Relaxed structures: P42/mnm MgF2(100) on C2/c Lu2SiO5(20-1)

8 cells of MgF2(100) on 2 of Lu2SiO5(20-1), with [010] along [112]; the film is strained by +1.7% and +1.4% in the plane and −1.5% along its normal. The learned potential PET-MAD placed the film on the substrate, for up to three pairs of terminations. DFT then relaxed up to 6 Å on each side of the interface, with the rest of the substrate held and the rest of the film rigid, and the same atoms of each slab alone.

The interface (128 F, 48 Lu, 64 Mg, 120 O and 24 Si atoms), relaxed in r2SCAN+rVV10:
384
Lattice="3.282 8.7169 0 -13.1278 0 0 0 0 53.76" pbc="T T F"
O -10.131 0.601 7.283
O -3.567 0.601 7.283
O -6.24 5.476 7.841
O 0.324 5.476 7.841
O -9.437 3.024 8.199
O -2.873 3.024 8.199
Lu -8.291 4.913 8.24
Lu -1.727 4.913 8.24
O -8.335 7.113 8.265
O -1.771 7.113 8.265
Si -10.434 1.709 8.379
Si -3.87 1.709 8.379
Lu -6.257 7.59 8.457
Lu 0.307 7.59 8.457
O -4.15 8.329 8.732
O 2.414 8.329 8.732
O -11.947 2.218 8.802
O -5.383 2.218 8.802
Lu -7.648 1.732 9.29
Lu -1.085 1.732 9.29
O -10.045 5.723 9.289
O -3.481 5.723 9.289
Si -9.582 7.3 9.279
Si -3.018 7.3 9.279
Lu -5.235 4.478 9.404
Lu 1.329 4.478 9.404
O -9.819 0.991 9.767
O -3.255 0.991 9.767
O -7.363 3.899 9.807
O -0.799 3.899 9.807
O -5.846 6.454 10.414
O 0.718 6.454 10.414
O -9.018 7.797 10.717
O -2.454 7.797 10.717
O -7.179 1.605 11.3
O -0.615 1.605 11.3
Lu -11.449 1.026 11.493
Lu -4.885 1.026 11.493
O -11.72 3.58 11.635
O -5.156 3.58 11.635
Lu -7.352 3.77 11.964
Lu -0.788 3.77 11.964
Si -6.002 6.829 11.967
Si 0.562 6.829 11.967
O -9.349 4.668 12.09
O -2.785 4.668 12.09
O -6.626 8.3 12.221
O -0.062 8.3 12.221
O -9.883 2.142 12.626
O -3.319 2.142 12.626
Si -10.454 3.656 12.695
Si -3.89 3.656 12.695
O -6.996 5.783 12.708
O -0.432 5.783 12.708
Lu -9.028 6.755 12.69
Lu -2.464 6.755 12.69
O -4.647 6.9 12.889
O 1.917 6.9 12.889
Lu -8.164 0.752 13.037
Lu -1.6 0.752 13.037
O -12.484 0.198 13.252
O -5.92 0.198 13.252
O -7.547 2.742 13.858
O -0.983 2.742 13.858
O -10.829 4.096 14.202
O -4.265 4.096 14.202
O -9.202 6.641 14.807
O -2.638 6.641 14.807
Lu -4.882 6.087 15.023
Lu 1.682 6.087 15.023
O -4.647 8.655 15.171
O 1.917 8.655 15.171
Lu -12.31 0.083 15.37
Lu -5.746 0.083 15.37
Si -7.172 3.183 15.365
Si -0.608 3.183 15.365
O -10.315 1.014 15.508
O -3.751 1.014 15.508
O -6.602 4.699 15.493
O -0.038 4.699 15.493
O -6.095 2.159 16.018
O 0.469 2.159 16.018
O -6.526 7.191 16.034
O 0.038 7.191 16.034
Lu -10.664 3.09 16.157
Lu -4.1 3.09 16.157
Si -5.956 8.707 16.162
Si 0.608 8.707 16.162
O -8.481 3.234 16.355
O -1.917 3.234 16.355
Lu -8.246 5.803 16.503
Lu -1.682 5.803 16.503
O -10.489 5.249 16.719
O -3.926 5.249 16.719
O -8.863 7.794 17.325
O -2.299 7.794 17.325
O -8.863 0.431 17.668
O -2.299 0.431 17.668
O -10.489 2.975 18.274
O -3.925 2.975 18.274
Lu -8.246 2.421 18.49
Lu -1.682 2.421 18.49
O -8.481 4.99 18.638
O -1.917 4.99 18.638
Lu -10.664 5.135 18.836
Lu -4.1 5.135 18.836
Si -9.238 8.234 18.831
Si -2.674 8.234 18.831
O -6.526 1.033 18.959
O 0.038 1.033 18.959
O -6.095 6.066 18.975
O 0.469 6.066 18.975
O -6.602 3.526 19.5
O -0.038 3.526 19.5
O -10.315 7.21 19.485
O -3.751 7.21 19.485
Si -7.172 5.042 19.628
Si -0.608 5.042 19.628
Lu -5.746 8.141 19.623
Lu 0.818 8.141 19.623
O -7.929 8.286 19.822
O -1.365 8.286 19.822
Lu -11.446 2.138 19.97
Lu -4.882 2.138 19.97
O -9.202 1.584 20.186
O -2.638 1.584 20.186
O -10.829 4.128 20.791
O -4.265 4.128 20.791
O -7.547 5.482 21.135
O -0.983 5.482 21.135
O -5.92 8.027 21.741
O 0.643 8.027 21.741
Lu -8.164 7.473 21.956
Lu -1.6 7.473 21.956
O -11.211 1.325 22.105
O -4.647 1.325 22.105
Lu -9.03 1.471 22.299
Lu -2.472 1.461 22.303
O -0.479 2.413 22.318
Si -10.434 4.598 22.283
Si -3.87 4.561 22.298
O -9.881 6.118 22.397
O -3.302 6.079 22.419
O -7.028 2.376 22.499
O -9.366 3.568 22.942
Si -12.553 1.405 23.02
O -2.786 3.545 22.954
O -9.819 8.596 22.971
O -3.211 8.564 23.023
Si -5.929 1.367 23.14
Lu -7.348 4.457 23.094
Lu -0.79 4.479 23.064
O -5.167 4.611 23.299
O 1.379 4.693 23.265
Lu -4.966 7.159 23.439
Lu 1.588 7.186 23.448
O -7.231 6.606 23.699
O -0.63 6.667 23.675
O -8.953 0.379 24.161
O -2.302 0.457 24.268
O -12.23 1.944 24.494
O -5.505 1.837 24.63
O -7.074 4.3 25.202
O -0.56 4.443 25.171
Lu -11.484 3.866 25.398
Lu -4.921 3.838 25.493
O -5.127 6.202 25.589
Si -9.218 0.822 25.688
O 1.41 6.34 25.716
Si -2.622 0.896 25.797
O -9.966 2.272 25.816
Lu -7.404 6.411 25.795
Lu -0.878 6.541 25.757
O -3.258 2.408 25.925
O -2.83 7.568 25.929
O -9.571 4.978 26.015
O -9.332 7.526 26.123
Lu -12.182 0.948 26.362
O -7.792 1.142 26.374
O -2.919 5.084 26.355
O -6.945 8.471 26.366
O -0.429 8.603 26.441
Lu -5.709 0.882 26.595
Si -10.317 6.33 26.579
Si -3.822 6.447 26.587
O -1.239 1.112 26.651
Lu -8.163 3.285 26.732
Lu -1.473 3.388 26.727
O 0.638 3.017 27.026
O -5.992 2.963 27.294
F -7.536 5.293 27.895
F -0.455 6.285 28.06
O -4.28 6.732 28.069
O -10.438 6.21 28.195
F -9.427 3.437 28.388
F -11.803 0.919 28.457
F -3.85 3.87 28.626
F -2.428 8.649 28.617
F -8.739 0.815 28.783
F -1.358 3.046 28.854
Mg -5.735 3.781 29.132
Mg -9.007 5.034 29.287
Mg 1.277 5.927 29.442
Mg -4.332 8.114 29.389
Mg -0.109 1.68 29.543
Mg -1.569 7.084 29.459
Mg -10.361 0.527 29.666
Mg -3.028 2.687 29.795
F -7.51 3.594 30.162
F -1.89 1.171 30.316
F -4.843 2.27 30.291
F -10.672 4.678 30.409
F -0.384 5.721 30.446
F -6.111 7.718 30.354
F -3.138 6.817 30.504
F -12.181 0.338 30.649
F -5.375 5.085 30.727
F -8.363 6.248 30.712
F 1.915 7.296 30.773
F -0.844 8.367 30.769
F -7.085 0.716 30.859
F -9.952 1.944 30.883
F 0.362 3.014 30.853
F -2.543 4.012 31.045
Mg -8.104 2.247 31.597
Mg -5.341 1.018 31.709
Mg -6.567 6.409 31.691
Mg -11.016 3.305 31.793
Mg -0.784 4.375 31.834
Mg -3.702 5.444 31.773
Mg -9.431 7.575 31.768
Mg 0.847 8.643 31.762
F -3.536 1.382 32.584
F -6.393 2.467 32.614
F -9.232 3.602 32.599
F -0.724 0.227 32.703
F 0.958 4.638 32.7
F -1.927 5.725 32.715
F -4.836 6.784 32.67
F -7.656 7.822 32.676
F -8.672 0.852 33.095
F -11.547 1.931 33.135
F -1.275 2.984 33.135
F -4.173 4.094 33.142
F -7.047 5.143 33.094
F -9.925 6.244 33.108
F 0.339 7.338 33.118
F -2.504 8.439 33.118
Mg -10.433 0.511 34.026
Mg -0.177 1.601 34.026
Mg -3.049 2.691 34.026
Mg -5.921 3.78 34.026
Mg -8.793 4.87 34.026
Mg 1.464 5.959 34.026
Mg -1.408 7.049 34.026
Mg -4.28 8.139 34.026
F -12.193 0.203 34.917
F -1.937 1.293 34.917
F -4.808 2.382 34.917
F -7.68 3.472 34.917
F -10.552 4.561 34.917
F -0.296 5.651 34.917
F -3.167 6.741 34.917
F -6.039 7.83 34.917
F -7.065 0.747 35.393
F -9.937 1.837 35.393
F 0.319 2.926 35.393
F -2.553 4.016 35.393
F -5.424 5.106 35.393
F -8.296 6.195 35.393
F 1.96 7.285 35.393
F -0.912 8.374 35.393
Mg -5.306 1.056 36.284
Mg -8.177 2.146 36.284
Mg -11.049 3.235 36.284
Mg -0.793 4.325 36.284
Mg -3.664 5.415 36.284
Mg -6.536 6.504 36.284
Mg -9.408 7.594 36.284
Mg 0.848 8.683 36.284
F -0.674 0.276 37.174
F -3.546 1.366 37.174
F -6.418 2.455 37.174
F -9.289 3.545 37.174
F 0.967 4.635 37.174
F -1.905 5.724 37.174
F -4.777 6.814 37.174
F -7.648 7.903 37.174
F -8.673 0.82 37.651
F -11.545 1.91 37.651
F -1.289 2.999 37.651
F -4.161 4.089 37.651
F -7.033 5.179 37.651
F -9.904 6.268 37.651
F 0.352 7.358 37.651
F -2.52 8.447 37.651
Mg -10.433 0.511 38.542
Mg -0.177 1.601 38.542
Mg -3.049 2.691 38.542
Mg -5.921 3.78 38.542
Mg -8.793 4.87 38.542
Mg 1.464 5.959 38.542
Mg -1.408 7.049 38.542
Mg -4.28 8.139 38.542
F -12.193 0.203 39.433
F -1.937 1.293 39.433
F -4.808 2.382 39.433
F -7.68 3.472 39.433
F -10.552 4.561 39.433
F -0.296 5.651 39.433
F -3.167 6.741 39.433
F -6.039 7.83 39.433
F -7.065 0.747 39.909
F -9.937 1.837 39.909
F 0.319 2.926 39.909
F -2.553 4.016 39.909
F -5.424 5.106 39.909
F -8.296 6.195 39.909
F 1.96 7.285 39.909
F -0.912 8.374 39.909
Mg -5.306 1.056 40.799
Mg -8.177 2.146 40.799
Mg -11.049 3.235 40.799
Mg -0.793 4.325 40.799
Mg -3.664 5.415 40.799
Mg -6.536 6.504 40.799
Mg -9.408 7.594 40.799
Mg 0.848 8.683 40.799
F -0.673 0.282 41.694
F -3.545 1.372 41.694
F -6.417 2.462 41.694
F -9.288 3.551 41.694
F 0.968 4.641 41.694
F -1.904 5.73 41.694
F -4.776 6.82 41.694
F -7.647 7.91 41.694
F -8.671 0.833 42.189
F -11.543 1.923 42.189
F -1.286 3.013 42.189
F -4.158 4.102 42.189
F -7.03 5.192 42.189
F -9.902 6.282 42.189
F 0.355 7.371 42.189
F -2.517 8.461 42.189
Mg -10.434 0.512 43.075
Mg -0.178 1.602 43.075
Mg -3.05 2.691 43.075
Mg -5.921 3.781 43.075
Mg -8.793 4.871 43.075
Mg 1.463 5.96 43.075
Mg -1.409 7.05 43.075
Mg -4.28 8.139 43.075
F -12.204 0.176 43.955
F -1.948 1.266 43.955
F -4.819 2.356 43.955
F -7.691 3.445 43.955
F -10.563 4.535 43.955
F -0.307 5.624 43.955
F -3.178 6.714 43.955
F -6.05 7.804 43.955
F -7.098 0.659 44.53
F -9.97 1.748 44.53
F 0.286 2.838 44.53
F -2.585 3.928 44.53
F -5.457 5.017 44.53
F -8.329 6.107 44.53
F 1.927 7.197 44.53
F -0.944 8.286 44.53
Mg -2.412 0.026 45.381
Mg -5.284 1.116 45.381
Mg -8.156 2.205 45.381
Mg -11.027 3.295 45.381
Mg -0.771 4.385 45.381
Mg -3.643 5.474 45.381
Mg -6.515 6.564 45.381
Mg -9.386 7.654 45.381
F -0.771 0.023 46.356
F -3.643 1.113 46.356
F -6.514 2.203 46.356
F -9.386 3.292 46.356
F 0.87 4.382 46.356
F -2.002 5.471 46.356
F -4.874 6.561 46.356
F -7.745 7.651 46.356

The strained slab of P42/mnm MgF2(100) alone (128 F and 64 Mg atoms), relaxed in r2SCAN+rVV10:
192
Lattice="3.282 8.7169 0 -13.1278 0 0 0 0 32" pbc="T T F"
F -8.588 0.511 7.079
F -11.46 1.601 7.078
F -1.204 2.69 7.078
F -4.076 3.78 7.078
F -6.948 4.87 7.078
F -9.819 5.959 7.078
F 0.437 7.048 7.078
F -2.435 8.139 7.078
Mg -10.236 0.497 8.033
Mg 0.02 1.587 8.033
Mg -2.852 2.676 8.033
Mg -5.723 3.766 8.033
Mg -8.595 4.855 8.033
Mg 1.661 5.945 8.033
Mg -1.211 7.035 8.033
Mg -4.082 8.124 8.033
F -12.052 0.036 8.882
F -1.796 1.125 8.882
F -4.667 2.215 8.882
F -7.539 3.305 8.882
F -10.411 4.394 8.882
F -0.155 5.484 8.882
F -3.026 6.574 8.882
F -5.898 7.663 8.882
F -6.901 0.643 9.461
F -9.773 1.733 9.461
F 0.484 2.823 9.461
F -2.388 3.912 9.461
F -5.26 5.002 9.461
F -8.132 6.091 9.461
F 2.125 7.181 9.461
F -0.747 8.271 9.461
Mg -5.132 0.979 10.332
Mg -8.004 2.069 10.332
Mg -10.876 3.158 10.332
Mg -0.619 4.248 10.332
Mg -3.491 5.338 10.332
Mg -6.363 6.427 10.332
Mg -9.235 7.517 10.332
Mg 1.022 8.606 10.332
F -0.498 0.21 11.222
F -3.369 1.299 11.222
F -6.241 2.389 11.222
F -9.113 3.479 11.222
F 1.143 4.568 11.222
F -1.729 5.658 11.222
F -4.6 6.748 11.222
F -7.472 7.837 11.222
F -8.499 0.751 11.718
F -11.371 1.84 11.718
F -1.114 2.93 11.718
F -3.986 4.02 11.718
F -6.858 5.109 11.718
F -9.73 6.199 11.718
F 0.527 7.288 11.718
F -2.345 8.378 11.718
Mg -10.259 0.437 12.612
Mg -0.003 1.526 12.612
Mg -2.874 2.616 12.612
Mg -5.746 3.706 12.612
Mg -8.618 4.795 12.612
Mg 1.638 5.885 12.612
Mg -1.234 6.974 12.612
Mg -4.105 8.064 12.612
F -12.018 0.129 13.503
F -1.762 1.218 13.503
F -4.634 2.308 13.503
F -7.506 3.397 13.503
F -10.377 4.487 13.503
F -0.121 5.577 13.503
F -2.993 6.666 13.503
F -5.865 7.756 13.503
F -6.891 0.673 13.979
F -9.763 1.762 13.979
F 0.494 2.852 13.979
F -2.378 3.941 13.979
F -5.25 5.031 13.979
F -8.122 6.121 13.979
F 2.135 7.21 13.979
F -0.737 8.3 13.979
Mg -5.131 0.982 14.87
Mg -8.003 2.071 14.87
Mg -10.874 3.161 14.87
Mg -0.618 4.25 14.87
Mg -3.49 5.34 14.87
Mg -6.362 6.43 14.87
Mg -9.234 7.519 14.87
Mg 1.023 8.609 14.87
F -0.5 0.202 15.76
F -3.371 1.291 15.76
F -6.243 2.381 15.76
F -9.115 3.47 15.76
F 1.141 4.56 15.76
F -1.731 5.65 15.76
F -4.602 6.739 15.76
F -7.474 7.829 15.76
F -8.499 0.746 16.237
F -11.371 1.835 16.237
F -1.115 2.925 16.237
F -3.986 4.014 16.237
F -6.858 5.104 16.237
F -9.73 6.194 16.237
F 0.526 7.283 16.237
F -2.345 8.373 16.237
Mg -10.259 0.437 17.128
Mg -0.003 1.526 17.128
Mg -2.874 2.616 17.128
Mg -5.746 3.706 17.128
Mg -8.618 4.795 17.128
Mg 1.638 5.885 17.128
Mg -1.234 6.974 17.128
Mg -4.105 8.064 17.128
F -12.018 0.129 18.019
F -1.762 1.218 18.019
F -4.634 2.308 18.019
F -7.506 3.397 18.019
F -10.377 4.487 18.019
F -0.121 5.577 18.019
F -2.993 6.666 18.019
F -5.865 7.756 18.019
F -6.891 0.673 18.495
F -9.763 1.762 18.495
F 0.494 2.852 18.495
F -2.378 3.941 18.495
F -5.25 5.031 18.495
F -8.122 6.121 18.495
F 2.135 7.21 18.495
F -0.737 8.3 18.495
Mg -5.131 0.982 19.385
Mg -8.003 2.071 19.385
Mg -10.874 3.161 19.385
Mg -0.618 4.25 19.385
Mg -3.49 5.34 19.385
Mg -6.362 6.43 19.385
Mg -9.234 7.519 19.385
Mg 1.023 8.609 19.385
F -0.499 0.208 20.28
F -3.37 1.297 20.28
F -6.242 2.387 20.28
F -9.114 3.477 20.28
F 1.142 4.566 20.28
F -1.729 5.656 20.28
F -4.601 6.745 20.28
F -7.473 7.835 20.28
F -8.496 0.759 20.775
F -11.368 1.849 20.775
F -1.112 2.938 20.775
F -3.984 4.028 20.775
F -6.855 5.117 20.775
F -9.727 6.207 20.775
F 0.529 7.297 20.775
F -2.343 8.386 20.775
Mg -10.26 0.438 21.661
Mg -0.003 1.527 21.661
Mg -2.875 2.617 21.661
Mg -5.747 3.706 21.661
Mg -8.619 4.796 21.661
Mg 1.637 5.886 21.661
Mg -1.234 6.975 21.661
Mg -4.106 8.065 21.661
F -12.029 0.102 22.542
F -1.773 1.192 22.542
F -4.645 2.281 22.542
F -7.516 3.371 22.542
F -10.388 4.46 22.542
F -0.132 5.55 22.542
F -3.004 6.639 22.542
F -5.875 7.729 22.542
F -6.923 0.584 23.116
F -9.795 1.674 23.116
F 0.461 2.764 23.116
F -2.411 3.853 23.116
F -5.282 4.943 23.116
F -8.154 6.032 23.116
F 2.102 7.122 23.116
F -0.77 8.212 23.116
Mg -5.109 1.041 23.967
Mg -7.981 2.131 23.967
Mg -10.853 3.221 23.967
Mg -0.597 4.31 23.967
Mg -3.469 5.4 23.967
Mg -6.34 6.49 23.967
Mg -9.212 7.579 23.967
Mg 1.044 8.669 23.967
F -3.468 1.038 24.943
F -6.34 2.128 24.943
F -9.212 3.218 24.943
F 1.045 4.307 24.943
F -1.827 5.397 24.943
F -4.699 6.487 24.943
F -7.571 7.576 24.943
F 2.685 8.666 24.943
